Relaxed point defects in CdGa4As4S (R3m)

Each is one defect in a periodic cell, named by the atoms that it adds and removes. Nearby atoms may have rearranged, and its site needn't be the most stable one. Unless it was free, the lattice is the bulk crystal's, which may come from another functional.

One Cd vacancy (As28Cd6Ga28S7, charge -1, atomic moments summing to 0.6 μB), relaxed in r2SCAN:
69
Lattice="-8.0399 -6.9628 0 2.01 -10.4441 0 0 -2.3209 16.5876" pbc="T T T"
As -6.033 -10.455 2.242
As -6.031 -17.422 2.485
As -4.023 -13.91 2.487
As -2.023 -10.443 2.484
As -4.045 -6.983 2.489
As 0.006 -6.955 2.485
As -2.004 -3.501 2.491
Ga -6.03 -15.087 3.304
Ga -0.016 -11.605 3.3
Ga -4.111 -11.539 3.287
Ga -6.052 -8.228 3.291
Ga -2.016 -8.112 3.305
Ga -4.034 -4.644 3.303
Ga 0.077 -4.588 3.293
As -6.033 -15.088 5.78
As -4.032 -11.6 5.767
As -0.005 -11.604 5.775
As -6.035 -8.13 5.768
As -2.013 -8.12 5.78
As -4.023 -4.642 5.776
As 0.004 -4.636 5.77
Ga -4.018 -16.255 6.598
Ga -6.03 -12.761 6.607
Ga -2.018 -12.762 6.596
Ga -4.024 -9.286 6.607
Ga -0.001 -9.285 6.606
Ga -2.001 -5.797 6.598
Ga 0.001 -2.319 6.609
As -4.022 -16.246 9.066
As -6.031 -12.763 9.072
As -2.014 -12.768 9.068
As -4.019 -9.284 9.073
As -0.003 -9.281 9.074
As -2.01 -5.799 9.067
As 0.002 -2.317 9.075
Ga -6.025 -17.407 9.908
Ga -4.015 -13.93 9.908
Ga -2.004 -10.452 9.908
Ga -6.022 -10.446 9.915
Ga -4.012 -6.964 9.899
Ga 0.008 -6.965 9.908
Ga -2.002 -3.485 9.904
As -6.029 -17.399 12.367
As -4.029 -13.918 12.361
As -6.03 -10.455 12.368
As -2.012 -10.448 12.367
As -4.017 -6.96 12.359
As 0.007 -6.963 12.361
As -2.006 -3.486 12.364
Ga -6.018 -15.093 13.226
Ga -2.009 -15.081 13.157
Ga -4.008 -11.607 13.227
Ga 0.011 -11.61 13.16
Ga -6.023 -8.138 13.153
Ga -1.991 -8.127 13.156
Ga 0.004 -4.652 13.22
S -6.039 -8.097 15.449
S -1.979 -15.087 15.453
S -6.026 -14.89 15.467
S -4.19 -11.708 15.467
S 0.005 -11.601 15.458
S -2.034 -8.147 15.453
S 0.162 -4.746 15.462
Cd 0.01 -2.449 16.449
Cd -4.102 -16.17 16.454
Cd -2.109 -12.707 16.451
Cd -4.046 -9.408 16.456
Cd 0.104 -9.219 16.45
Cd -1.9 -5.773 16.459

One Ga vacancy (As28Cd7Ga27S7, charge -3), relaxed in r2SCAN:
69
Lattice="-8.0399 -6.9628 0 2.01 -10.4441 0 0 -2.3209 16.5876" pbc="T T T"
As -6.04 -17.394 2.488
As -4.021 -13.927 2.502
As -6.042 -10.429 2.499
As -2.029 -10.439 2.495
As -4.03 -6.955 2.49
As -0.019 -6.962 2.496
As -2.012 -3.473 2.494
Ga -6.029 -15.081 3.328
Ga -4.03 -11.612 3.328
Ga 0.001 -11.599 3.318
Ga -6.03 -8.12 3.322
Ga -2.011 -8.125 3.327
Ga -4.009 -4.643 3.326
Ga 0.009 -4.65 3.327
As -6.038 -15.079 5.803
As -4.03 -11.602 5.801
As -0.009 -11.591 5.791
As -6.039 -8.107 5.796
As -2.019 -8.119 5.8
As -4.03 -4.638 5.799
As -0.004 -4.638 5.799
Ga -2.005 -12.766 6.631
Ga -4.021 -9.284 6.629
Ga -2.005 -5.802 6.632
Ga 0.003 -2.317 6.623
Ga -4.019 -16.243 6.655
Ga -6.026 -12.768 6.655
Ga 0.004 -9.281 6.651
As -4.05 -16.232 9.105
As -6.028 -12.787 9.104
As -2.013 -12.76 9.08
As -4.027 -9.279 9.085
As 0.011 -9.269 9.1
As -2.017 -5.805 9.08
As 0 -2.318 9.073
Ga -6.028 -10.467 9.908
Ga -1.99 -10.441 9.911
Ga -4.034 -6.951 9.912
Ga -2 -3.486 9.904
Ga -6.03 -17.435 10.014
Ga -3.99 -13.92 10.019
Ga -0.007 -6.955 10.007
As -6.03 -17.153 12.424
As -4.229 -14.04 12.432
As -6.016 -10.467 12.359
As -1.997 -10.413 12.362
As 0.198 -7.085 12.423
As -4.057 -6.948 12.364
As -2.003 -3.478 12.356
Ga -2.089 -15.013 13.033
Ga -3.968 -11.713 13.028
Ga 0.12 -11.562 13.025
Ga -6.142 -8.107 13.029
Ga -1.938 -8.036 13.03
Ga 0.001 -4.755 13.033
S -6.026 -15.084 15.352
S -2.009 -15.089 15.398
S -4.033 -11.6 15.393
S -0.013 -11.592 15.392
S -6.027 -8.105 15.394
S -2.002 -8.126 15.394
S 0.015 -4.634 15.397
Cd -4.02 -9.28 16.445
Cd -1.998 -5.803 16.45
Cd -0.001 -2.306 16.444
Cd -4.111 -16.183 16.457
Cd -6.028 -12.879 16.456
Cd -2.02 -12.763 16.451
Cd 0.102 -9.227 16.453

One Ga vacancy (As28Cd7Ga27S7, charge -2, atomic moments summing to 0.6 μB), relaxed in r2SCAN:
69
Lattice="-8.0399 -6.9628 0 2.01 -10.4441 0 0 -2.3209 16.5876" pbc="T T T"
As -6.044 -17.394 2.493
As -4.023 -13.925 2.506
As -6.043 -10.435 2.497
As -2.029 -10.438 2.503
As -4.03 -6.957 2.496
As -0.016 -6.957 2.501
As -2.011 -3.474 2.499
Ga -6.03 -15.08 3.324
Ga -4.031 -11.612 3.325
Ga -0.001 -11.601 3.317
Ga -6.032 -8.125 3.308
Ga -2.009 -8.123 3.322
Ga -4.009 -4.642 3.317
Ga 0.009 -4.648 3.328
As -6.041 -15.079 5.797
As -4.033 -11.6 5.798
As -0.009 -11.593 5.79
As -6.038 -8.113 5.782
As -2.02 -8.116 5.796
As -4.028 -4.636 5.787
As -0.006 -4.635 5.799
Ga -4.017 -16.246 6.615
Ga -6.029 -12.766 6.639
Ga -2.01 -12.767 6.612
Ga -4.021 -9.284 6.618
Ga 0 -9.281 6.632
Ga -2.007 -5.798 6.619
Ga 0.004 -2.314 6.613
As -4.037 -16.232 9.07
As -6.041 -12.786 9.095
As -2.019 -12.757 9.073
As -4.027 -9.277 9.083
As -0.002 -9.261 9.089
As -2.02 -5.794 9.075
As -0.002 -2.314 9.076
Ga -6.025 -17.405 9.947
Ga -6.027 -10.464 9.9
Ga -1.996 -10.444 9.906
Ga -4.029 -6.95 9.903
Ga -2.01 -3.475 9.901
Ga -4.006 -13.929 9.97
Ga -0.023 -6.949 9.998
As -6 -17.216 12.38
As -4.193 -14.062 12.398
As 0.028 -13.886 12.358
As -6.049 -10.458 12.357
As -2.032 -10.434 12.363
As 0.214 -7.106 12.412
As -4.015 -6.943 12.361
Ga -2.065 -15.017 13.071
Ga -4.036 -11.703 13.084
Ga 0.065 -11.522 13.091
Ga -6.075 -8.084 13.085
Ga -1.929 -8.047 13.067
Ga -0.017 -4.765 13.07
S -6.011 -15.096 15.308
S -2.006 -15.087 15.408
S -4.044 -11.611 15.412
S -0.006 -11.579 15.418
S -6.019 -8.103 15.415
S -1.995 -8.132 15.408
S 0.014 -4.645 15.409
Cd -4.118 -16.171 16.476
Cd -6.038 -12.912 16.467
Cd -2.017 -12.764 16.471
Cd -8.035 -9.281 16.461
Cd -4.011 -9.282 16.467
Cd 0.125 -9.203 16.47
Cd -2 -5.809 16.469

One interstitial S atom (As28Cd7Ga28S8, charge -2), loosely relaxed in r2SCAN:
71
Lattice="-8.0399 -6.9628 0 2.01 -10.4441 0 0 -2.3209 16.5876" pbc="T T T"
S -4.015 -4.638 0.647
As -6.015 -17.345 2.578
As -4.18 -13.83 2.613
As -1.986 -10.485 2.574
As -6.035 -10.438 2.572
As -4.042 -7.124 2.617
As -0.079 -6.963 2.574
As -1.867 -3.395 2.618
Ga -4.02 -4.639 3
Ga -6.093 -15.031 3.401
Ga -4.028 -11.574 3.393
Ga 0.077 -11.581 3.396
Ga -2.037 -8.194 3.399
Ga -6.051 -8.146 3.4
Ga 0.03 -4.647 3.394
As -4.031 -4.632 5.668
As -4.018 -11.572 5.845
As -0.007 -11.577 5.848
As 0.002 -4.648 5.848
As -6.054 -15.097 5.854
As -6.053 -8.121 5.853
As -2.005 -8.118 5.854
Ga -3.978 -16.223 6.587
Ga -6.015 -12.769 6.601
Ga -2.003 -12.81 6.574
Ga -4.015 -9.268 6.642
Ga -2.05 -5.775 6.588
Ga -0.004 -2.321 6.623
Ga -0.004 -9.28 6.665
As -6.02 -12.769 9.042
As -2.008 -12.791 9.04
As -4.012 -16.25 9.057
As -4.015 -9.279 9.097
As -0.013 -9.278 9.1
As -2.023 -5.797 9.058
As 0.009 -2.316 9.071
Ga 0.014 -6.946 9.849
Ga -6.026 -17.4 9.859
Ga -4.015 -13.937 9.852
Ga -6.014 -10.467 9.854
Ga -2.004 -10.489 9.859
Ga -4.009 -6.964 9.916
Ga -1.984 -3.484 9.858
As -6.048 -17.395 12.304
As -4.029 -13.929 12.292
As -6.023 -10.465 12.293
As -2.007 -10.489 12.301
As 0.015 -6.954 12.288
As -1.983 -3.474 12.302
As -4.016 -6.963 12.366
Ga -6.019 -15.087 13.105
Ga -1.989 -15.041 13.085
Ga -4.012 -11.628 13.106
Ga 0.018 -11.618 13.142
Ga -6.066 -8.156 13.078
Ga -1.953 -8.171 13.063
Ga 0.024 -4.653 13.105
S -1.993 -14.861 15.302
S -6.222 -8.221 15.298
S -1.834 -8.237 15.287
S -6.011 -15.055 15.402
S -4.059 -11.599 15.404
S 0.003 -11.601 15.441
S 0.017 -4.671 15.402
Cd -4.042 -16.213 16.491
Cd -4.039 -9.321 16.502
Cd -1.965 -5.792 16.499
Cd -6.032 -12.766 16.571
Cd -2.033 -12.685 16.567
Cd 0.062 -9.292 16.562
Cd -0.048 -2.374 16.568

One interstitial S atom (As28Cd7Ga28S8, charge -1, atomic moments summing to 0.6 μB), loosely relaxed in r2SCAN:
71
Lattice="-8.0399 -6.9628 0 2.01 -10.4441 0 0 -2.3209 16.5876" pbc="T T T"
S -4.251 -4.403 0.86
As -5.987 -17.432 2.528
As -5.974 -10.472 2.545
As -1.926 -10.516 2.522
As -3.982 -7.122 2.606
As -0.037 -6.998 2.566
As -1.817 -3.497 2.633
As -4.103 -13.925 2.713
Ga -3.927 -4.713 3.235
Ga -3.953 -11.588 3.341
Ga -6.093 -15.148 3.358
Ga 0.101 -11.652 3.367
Ga -5.999 -8.176 3.38
Ga -1.989 -8.234 3.391
Ga 0.117 -4.692 3.404
As -6.028 -15.134 5.822
As -3.99 -11.619 5.809
As 0.025 -11.618 5.822
As -6.022 -8.151 5.83
As -1.98 -8.16 5.842
As -3.988 -4.669 5.776
As 0.042 -4.689 5.847
Ga -3.973 -16.267 6.594
Ga -5.982 -12.812 6.596
Ga -1.973 -12.81 6.592
Ga -3.992 -9.311 6.621
Ga -1.992 -5.83 6.608
Ga 0.028 -2.357 6.607
Ga 0.02 -9.321 6.653
As -6.021 -12.785 9.041
As -4.012 -16.253 9.058
As -2.001 -12.778 9.056
As -4.015 -9.289 9.078
As -0.007 -9.288 9.093
As -2.008 -5.805 9.066
As 0.023 -2.32 9.055
Ga -4.012 -13.933 9.85
Ga -6.011 -10.477 9.848
Ga -1.973 -3.48 9.844
Ga -6.022 -17.408 9.853
Ga -2.004 -10.469 9.877
Ga -4.005 -6.97 9.888
Ga 0.013 -6.964 9.861
As -6.055 -17.383 12.298
As -4.043 -13.899 12.295
As -6.042 -10.455 12.291
As -2.026 -10.444 12.33
As -0.008 -6.952 12.311
As -4.028 -6.939 12.337
As -1.989 -3.453 12.286
Ga -1.998 -15.019 13.04
Ga -6.063 -8.138 13.04
Ga -6.028 -15.075 13.094
Ga -4.03 -11.595 13.124
Ga 0.001 -11.593 13.117
Ga -2.002 -8.124 13.112
Ga 0.002 -4.64 13.103
S -2.019 -14.873 15.268
S -6.205 -8.169 15.28
S -6.126 -14.995 15.408
S -0.018 -11.554 15.42
S -4.069 -11.514 15.423
S -1.987 -8.114 15.385
S -0.039 -4.643 15.406
Cd -4.152 -16.154 16.329
Cd 1.948 -12.778 16.517
Cd -6.047 -12.68 16.547
Cd -2.055 -12.675 16.511
Cd -4.108 -9.171 16.544
Cd -2.05 -5.736 16.549
Cd -0.052 -9.26 16.562

One interstitial As atom (As29Cd7Ga28S7, charge +1), loosely relaxed in r2SCAN:
71
Lattice="-8.0399 -6.9628 0 2.01 -10.4441 0 0 -2.3209 16.5876" pbc="T T T"
As 0.976 -10.036 2.054
As -6.714 -6.361 2.13
As -3.953 -13.935 2.496
As -2.123 -10.52 2.548
As -6.08 -10.381 2.528
As -3.745 -6.997 2.517
As 0.008 -6.859 2.497
As -1.993 -3.463 2.505
Ga -3.918 -4.682 3.337
Ga -6.056 -14.907 3.399
Ga -0.137 -11.684 3.438
Ga -4.12 -11.577 3.4
Ga -1.829 -8.209 3.354
Ga -0.007 -4.574 3.375
Ga -5.714 -8.138 3.469
As -6.007 -15.123 5.818
As -4.019 -11.626 5.838
As 0.027 -11.621 5.847
As -1.964 -8.154 5.803
As -3.986 -4.652 5.791
As 0.021 -4.657 5.816
As -5.989 -8.137 5.861
Ga -3.958 -16.256 6.611
Ga -6.011 -12.794 6.632
Ga -1.983 -12.792 6.612
Ga -3.966 -9.309 6.627
Ga 0.027 -9.308 6.641
Ga -1.977 -5.832 6.597
Ga 0.036 -2.354 6.627
As -1.989 -5.807 9.049
As -3.992 -16.232 9.062
As -6.019 -12.781 9.08
As -1.997 -12.774 9.067
As -3.999 -9.287 9.068
As 0.022 -9.289 9.084
As 0.027 -2.318 9.077
Ga -3.984 -6.964 9.849
Ga -5.987 -17.403 9.858
Ga -3.993 -13.927 9.884
Ga -5.998 -10.461 9.861
Ga -1.991 -10.454 9.853
Ga 0.018 -6.974 9.872
Ga -1.98 -3.495 9.852
As -6.013 -17.389 12.311
As -4.008 -13.914 12.342
As -6.011 -10.435 12.318
As -2.017 -10.424 12.3
As 0.011 -6.956 12.328
As -3.981 -6.935 12.3
As -1.998 -3.47 12.311
Ga -0.003 -11.58 13.033
Ga -5.98 -8.103 13.037
Ga -6.008 -15.082 13.113
Ga -1.982 -15.074 13.107
Ga -3.996 -11.599 13.11
Ga -1.987 -8.118 13.108
Ga 0.024 -4.639 13.084
S -0.083 -11.546 15.322
S -5.96 -8.093 15.334
S -6.023 -15.067 15.427
S -1.995 -15.064 15.416
S -4.006 -11.592 15.419
S -2.008 -8.099 15.414
S 0.019 -4.671 15.4
Cd -0.021 -2.281 16.134
Cd -4.011 -16.236 16.466
Cd -2.006 -12.758 16.534
Cd -5.992 -12.746 16.518
Cd -4 -9.285 16.513
Cd 0.002 -9.271 16.478
Cd -2.012 -5.786 16.498

One interstitial As atom (As29Cd7Ga28S7, charge +3), relaxed in r2SCAN:
71
Lattice="-8.0399 -6.9628 0 2.01 -10.4441 0 0 -2.3209 16.5876" pbc="T T T"
As -5.99 -10.654 2.393
As -0.264 -6.886 2.41
As -1.833 -3.336 2.39
As -6.021 -17.35 2.466
As -4.016 -13.976 2.469
As -2.026 -10.471 2.482
As -4.035 -6.917 2.494
Ga -6.356 -14.905 3.298
Ga -6.017 -8.446 3.298
Ga -3.698 -4.5 3.3
Ga -3.96 -11.644 3.415
Ga -0.016 -11.547 3.412
Ga -2.072 -8.206 3.407
Ga 0.004 -4.634 3.353
As -4.089 -16.204 3.809
As -6.069 -15.067 5.805
As -4.029 -11.598 5.83
As -0.011 -11.603 5.829
As -6.045 -8.152 5.78
As -2.022 -8.126 5.825
As -4.005 -4.615 5.783
As -0.007 -4.63 5.784
Ga -6.037 -12.734 6.632
Ga -2.016 -12.748 6.648
Ga -4.003 -9.286 6.645
Ga -0.028 -9.307 6.644
Ga -1.982 -5.813 6.616
Ga -0.021 -2.334 6.631
Ga -4.015 -16.25 6.69
As -4.026 -16.242 9.111
As -6.036 -12.774 9.071
As -2.011 -12.774 9.085
As -4.03 -9.279 9.078
As 0 -9.273 9.081
As -2.011 -5.796 9.06
As 0.004 -2.322 9.07
Ga -6.037 -17.422 9.874
Ga -4.016 -13.916 9.892
Ga -6.022 -10.456 9.864
Ga -2.004 -10.45 9.862
Ga -3.999 -6.964 9.866
Ga 0.005 -6.964 9.88
Ga -1.997 -3.491 9.873
As -6.036 -17.407 12.326
As -4.023 -13.919 12.347
As -6.022 -10.451 12.316
As -2.001 -10.44 12.323
As -4.015 -6.954 12.317
As -0.004 -6.961 12.34
As -2.009 -3.485 12.332
Ga -6.016 -8.132 13.043
Ga -6.02 -15.097 13.095
Ga -2.003 -15.091 13.097
Ga -3.997 -11.6 13.097
Ga 0.012 -11.616 13.098
Ga -2.01 -8.127 13.092
Ga 0.018 -4.641 13.089
S -6.029 -15.112 15.416
S -2.027 -15.081 15.419
S -3.998 -11.589 15.417
S -0.003 -11.62 15.421
S -6.013 -8.131 15.362
S -2.033 -8.113 15.408
S 0.025 -4.617 15.408
Cd -4.018 -16.292 16.407
Cd -6.01 -12.775 16.373
Cd -4.038 -9.274 16.438
Cd -0.02 -9.289 16.393
Cd -8.005 -9.249 16.402
Cd -1.999 -5.786 16.375
Cd -2.009 -12.771 16.463

One interstitial As atom (As29Cd7Ga28S7, charge -1), loosely relaxed in r2SCAN:
71
Lattice="-8.0399 -6.9628 0 2.01 -10.4441 0 0 -2.3209 16.5876" pbc="T T T"
Cd -6.251 -10.335 0.01
Cd -0.518 -7.298 0.17
As -6.06 -17.359 2.465
As -4.046 -13.915 2.545
As -2.067 -10.431 2.527
As -4.046 -6.945 2.541
As -2.034 -3.461 2.524
As -6.08 -10.399 2.58
As -0.089 -6.952 2.661
Ga -6.054 -15.081 3.331
Ga -4.049 -11.596 3.333
Ga -0.007 -11.573 3.275
Ga -6.068 -8.081 3.334
Ga -4.037 -4.623 3.339
Ga -2.07 -8.132 3.408
Ga -0.034 -4.609 3.369
As 0.01 -11.557 5.743
As -6.046 -15.054 5.798
As -4.044 -11.579 5.792
As -6.044 -8.072 5.796
As -4.024 -4.607 5.798
As -0.021 -4.609 5.817
As -2.044 -8.115 5.851
Ga -1.984 -12.715 6.545
Ga -4.021 -16.209 6.609
Ga -6.039 -12.743 6.601
Ga -4.047 -9.273 6.623
Ga 0.007 -9.266 6.613
Ga -2.016 -5.779 6.611
Ga 0.003 -2.284 6.593
As -1.959 -12.7 8.99
As 0.018 -2.27 9.048
As -4.008 -16.207 9.061
As -6.017 -12.735 9.051
As -4.023 -9.262 9.071
As 0.031 -9.243 9.076
As -2.002 -5.762 9.06
Ga -3.938 -13.863 9.78
Ga -1.975 -3.438 9.847
Ga -5.998 -17.383 9.937
Ga -6.021 -10.424 9.865
Ga -1.978 -10.404 9.859
Ga -3.998 -6.938 9.855
Ga 0.017 -6.923 9.878
As -3.902 -13.837 12.195
As 0.033 -13.866 12.291
As -6.008 -10.405 12.313
As -1.986 -10.397 12.32
As -3.981 -6.93 12.304
As 0.034 -6.911 12.335
As -6.013 -17.34 12.401
Ga -5.892 -14.945 13.033
Ga -1.944 -15.058 13.082
Ga -3.982 -11.569 13.103
Ga -5.977 -8.091 13.116
Ga -1.96 -8.098 13.106
Ga 0.026 -4.589 13.11
Ga 0.002 -11.57 13.177
As -5.4 -14.692 15.336
S -1.829 -15.25 15.364
S -0.365 -11.918 15.412
S -4.075 -11.627 15.404
S -5.849 -8.259 15.397
S -1.989 -8.084 15.414
S -0.012 -4.416 15.401
S -6.445 -16.652 15.597
Cd 1.943 -12.422 16.449
Cd -2.322 -13.07 16.544
Cd -3.9 -9.373 16.538
Cd -1.821 -5.78 16.528
Cd -3.79 -16.427 16.565

One interstitial As atom (As29Cd7Ga28S7, charge -3), loosely relaxed in r2SCAN:
71
Lattice="-8.0399 -6.9628 0 2.01 -10.4441 0 0 -2.3209 16.5876" pbc="T T T"
As -2.001 -10.473 2.445
As -4.04 -13.94 2.546
As -6.016 -10.425 2.464
As -4.04 -6.972 2.511
As -0.012 -6.962 2.504
As -2.019 -3.519 2.497
As -6.063 -17.409 2.556
Ga -0.01 -11.661 3.317
Ga -4.001 -11.6 3.28
Ga -2.01 -8.166 3.263
Ga -6.037 -8.132 3.335
Ga -4.022 -4.662 3.337
Ga 0.042 -4.642 3.276
Ga -6.052 -15.093 3.37
As -3.975 -11.501 5.718
As -2.013 -8.224 5.683
As 0.142 -4.615 5.691
As -6.181 -15.064 5.812
As -0.011 -11.73 5.754
As -6.076 -8.074 5.788
As -4.256 -4.549 5.772
Ga -4.189 -16.197 6.611
Ga -5.904 -12.697 6.557
Ga -2.082 -12.716 6.615
Ga -0.083 -9.452 6.559
Ga -4.047 -9.214 6.59
Ga 0.025 -2.364 6.586
Ga -1.177 -6.277 6.87
As -3.065 -5.243 7.84
Ga -0.083 -6.919 8.912
As -5.965 -12.736 9.015
As -0.057 -9.368 9.018
As -4.056 -9.219 9.05
As -0.046 -2.38 9.036
As -4.15 -16.288 9.092
As -2.041 -12.712 9.096
Ga -3.935 -6.854 9.702
Ga -2.05 -3.664 9.676
Ga -6.129 -17.463 9.901
Ga -4.026 -13.952 9.857
Ga -6.043 -10.433 9.853
Ga -2.078 -10.408 9.887
As -1.697 -6.009 10.419
As -4.043 -13.939 12.335
As -0.035 -13.852 12.313
As -6.092 -10.435 12.334
As -4.137 -6.984 12.321
As 0.007 -6.973 12.35
As -6.103 -17.407 12.379
As -2.057 -10.388 12.356
Ga -1.995 -15.104 13.066
Ga -4.052 -11.601 13.051
Ga -2.034 -8.043 13.12
Ga -0.063 -4.675 13.117
Ga -6.065 -15.067 13.183
Ga -0.062 -11.605 13.17
Ga -6.088 -8.122 13.165
S -2.042 -15.108 15.409
S -4.046 -11.59 15.387
S -5.996 -15.094 15.51
S -0.057 -11.545 15.491
S -6.114 -8.144 15.49
S -2.075 -8.121 15.458
S -0.038 -4.601 15.46
Cd -2.057 -12.796 16.453
Cd -6.05 -12.736 16.469
Cd -4.076 -9.291 16.514
Cd -0.026 -9.218 16.519
Cd -2.04 -5.8 16.499
Cd -4.018 -16.267 16.562
Cd 1.919 -12.752 16.566

One interstitial As atom (As29Cd7Ga28S7, charge +2, atomic moments summing to 0.6 μB), loosely relaxed in r2SCAN:
71
Lattice="-8.0399 -6.9628 0 2.01 -10.4441 0 0 -2.3209 16.5876" pbc="T T T"
As -6.06 -17.383 2.415
As -3.944 -13.916 2.417
As -5.995 -10.646 2.425
As -0.25 -6.898 2.423
As -1.808 -3.341 2.424
As -2.021 -10.493 2.509
As -3.995 -6.943 2.494
Ga -6.007 -8.441 3.336
Ga -3.686 -4.502 3.324
As -4.145 -16.182 3.425
Ga -6.361 -14.87 3.377
Ga -3.974 -11.636 3.437
Ga -0.024 -11.549 3.446
Ga -2.05 -8.217 3.411
Ga 0.011 -4.644 3.377
As -6.12 -15.041 5.841
As -6.051 -8.168 5.793
As -2.041 -8.128 5.834
As -3.984 -4.607 5.784
As -0.011 -4.636 5.811
As -4.031 -11.617 5.857
As -0.008 -11.585 5.863
Ga -4.031 -16.236 6.514
Ga -4.025 -9.297 6.649
Ga -1.997 -5.809 6.63
Ga -0.011 -2.334 6.641
Ga -2.003 -12.763 6.657
Ga -6.05 -12.741 6.665
Ga -0.045 -9.281 6.672
As -4.027 -16.244 9.002
As -6.041 -12.764 9.1
As -2.014 -12.768 9.096
As -4.032 -9.283 9.087
As -0.009 -9.279 9.107
As -2.015 -5.802 9.074
As 0.002 -2.32 9.082
Ga -4.027 -6.957 9.847
Ga -6.012 -17.406 9.853
Ga -4.017 -13.946 9.859
Ga -6.024 -10.449 9.882
Ga -2.011 -10.449 9.881
Ga 0 -6.965 9.891
Ga -1.998 -3.491 9.872
As -6.023 -17.405 12.315
As -4.022 -13.932 12.324
As -6.018 -10.449 12.334
As -2.009 -10.443 12.336
As -0.004 -6.961 12.346
As -4.023 -6.95 12.307
As -2.007 -3.483 12.331
Ga -6.019 -15.099 13.094
Ga -2 -15.088 13.096
Ga -3.999 -11.619 13.101
Ga 0.016 -11.609 13.088
Ga -6.011 -8.131 13.068
Ga -2.015 -8.123 13.09
Ga 0.019 -4.642 13.093
S -6.039 -15.111 15.41
S -2.001 -15.075 15.413
S -3.998 -11.607 15.42
S -0.009 -11.614 15.408
S -5.996 -8.135 15.382
S -2.032 -8.104 15.403
S 0.031 -4.631 15.406
Cd -4.01 -16.271 16.385
Cd -6.008 -12.782 16.412
Cd -8.014 -9.255 16.384
Cd -0.027 -9.29 16.41
Cd -1.988 -5.787 16.416
Cd -2.003 -12.772 16.493
Cd -4.012 -9.292 16.47

One interstitial As atom (As29Cd7Ga28S7, charge -2, atomic moments summing to 0.6 μB), relaxed in r2SCAN:
71
Lattice="-8.0399 -6.9628 0 2.01 -10.4441 0 0 -2.3209 16.5876" pbc="T T T"
As -1.979 -10.48 2.427
As -5.993 -10.436 2.454
As -4.026 -6.983 2.537
As 0.014 -6.975 2.49
As -2.006 -3.537 2.519
As -6.044 -17.417 2.557
As -4.008 -13.957 2.566
Ga -1.986 -8.179 3.248
Ga 0.006 -11.67 3.301
Ga -3.971 -11.607 3.268
Ga -6.025 -8.144 3.339
Ga 0.069 -4.656 3.261
Ga -6.029 -15.104 3.369
Ga -3.984 -4.691 3.401
As 0.011 -11.752 5.737
As -3.928 -11.5 5.709
As -1.986 -8.235 5.671
As 0.185 -4.627 5.675
As -6.154 -15.073 5.81
As -6.065 -8.093 5.795
As -4.254 -4.553 5.883
Ga -5.849 -12.701 6.525
Ga -0.058 -9.477 6.53
Ga -4.026 -9.213 6.586
Ga 0.036 -2.385 6.585
Ga -4.197 -16.233 6.651
Ga -2.048 -12.694 6.655
Ga -1.107 -6.306 6.828
As -2.964 -5.291 7.878
Ga 0.043 -6.976 8.819
As -5.889 -12.736 8.979
As -0.032 -9.408 8.984
As -4.036 -9.231 9.049
As -0.028 -2.405 9.034
As -4.117 -16.311 9.116
As -1.992 -12.717 9.124
Ga -3.876 -6.879 9.733
Ga -2.003 -3.702 9.713
Ga -3.982 -13.959 9.842
Ga -6.031 -10.447 9.846
Ga -6.113 -17.486 9.864
Ga -2.063 -10.404 9.885
As -1.493 -6.123 10.415
As -6.165 -17.399 12.333
As -4.095 -13.89 12.315
As -0.118 -13.835 12.311
As -6.147 -10.414 12.33
As -4.187 -6.937 12.311
As -2.111 -10.359 12.354
As -0.187 -6.876 12.469
Ga -6.122 -15.049 13.043
Ga -2.076 -15.072 13.102
Ga -4.107 -11.564 13.071
Ga -6.143 -8.09 13.136
Ga -0.123 -11.574 13.15
Ga -2.176 -8.058 13.198
Ga -0.14 -4.562 13.185
S -6.063 -15.062 15.389
S -2.088 -15.097 15.424
S -4.073 -11.568 15.393
S -0.069 -11.542 15.46
S -6.134 -8.105 15.458
S -2.121 -8.124 15.507
S -0.076 -4.572 15.502
Cd -2.07 -12.77 16.441
Cd -6.069 -12.741 16.455
Cd -4.138 -9.275 16.546
Cd -0.027 -9.219 16.501
Cd -2.088 -5.789 16.525
Cd -4.095 -16.23 16.562
Cd 1.917 -12.707 16.576

One interstitial Cd atom (As28Cd8Ga28S7, charge +2), relaxed in r2SCAN:
71
Lattice="-8.0399 -6.9628 0 2.01 -10.4441 0 0 -2.3209 16.5876" pbc="T T T"
Cd -6.028 -5.8 1.439
As -6.075 -10.445 2.497
As -2.008 -10.433 2.477
As 0.004 -6.927 2.507
As -2.01 -3.508 2.499
As -4.023 -13.857 2.58
As 1.94 -10.459 2.578
As -3.974 -7.012 2.583
Ga -6.082 -15.043 3.42
Ga -0.112 -11.697 3.369
Ga -4.031 -11.453 3.361
Ga -6.034 -8.197 3.414
Ga -1.87 -8.185 3.375
Ga -3.958 -4.632 3.42
Ga -0.003 -4.642 3.371
As -6.04 -15.079 5.845
As -4.031 -11.6 5.798
As -0.007 -11.595 5.802
As -6.045 -8.122 5.839
As -2.02 -8.116 5.807
As -4.025 -4.637 5.844
As -0.012 -4.633 5.807
Ga -4.017 -16.25 6.63
Ga -6.037 -12.755 6.613
Ga -2.008 -12.759 6.613
Ga -4.018 -9.288 6.614
Ga -0.004 -9.284 6.618
Ga -1.997 -5.802 6.618
Ga -0.006 -2.326 6.62
As -4.025 -16.246 9.077
As -6.033 -12.76 9.063
As -2.014 -12.759 9.064
As -4.022 -9.281 9.066
As -0.009 -9.284 9.068
As -2.011 -5.803 9.067
As -0.006 -2.32 9.069
Ga -6.029 -17.412 9.855
Ga -4.013 -13.926 9.854
Ga -6.022 -10.448 9.856
Ga -2.007 -10.448 9.862
Ga -4.009 -6.966 9.858
Ga 0.009 -6.969 9.855
Ga -2.005 -3.488 9.854
As -6.033 -17.398 12.322
As -4.021 -13.925 12.318
As -6.03 -10.451 12.323
As -2.008 -10.445 12.325
As -4.01 -6.961 12.325
As -0.001 -6.962 12.318
As -2.012 -3.481 12.318
Ga -6.018 -8.13 13.037
Ga -6.019 -15.082 13.093
Ga -2.002 -15.088 13.086
Ga -4.004 -11.614 13.087
Ga 0.012 -11.612 13.087
Ga -1.992 -8.135 13.093
Ga 0.003 -4.649 13.087
S -6.059 -15.057 15.411
S -1.971 -15.07 15.405
S -4.031 -11.65 15.405
S -0.032 -11.573 15.405
S -6.028 -8.121 15.399
S -1.974 -8.116 15.411
S -0.016 -4.676 15.405
Cd -4.018 -16.085 16.43
Cd 1.87 -12.841 16.431
Cd -3.88 -9.375 16.437
Cd -6.047 -12.753 16.499
Cd -2.007 -12.764 16.473
Cd 0.015 -9.28 16.507
Cd -2.017 -5.82 16.5
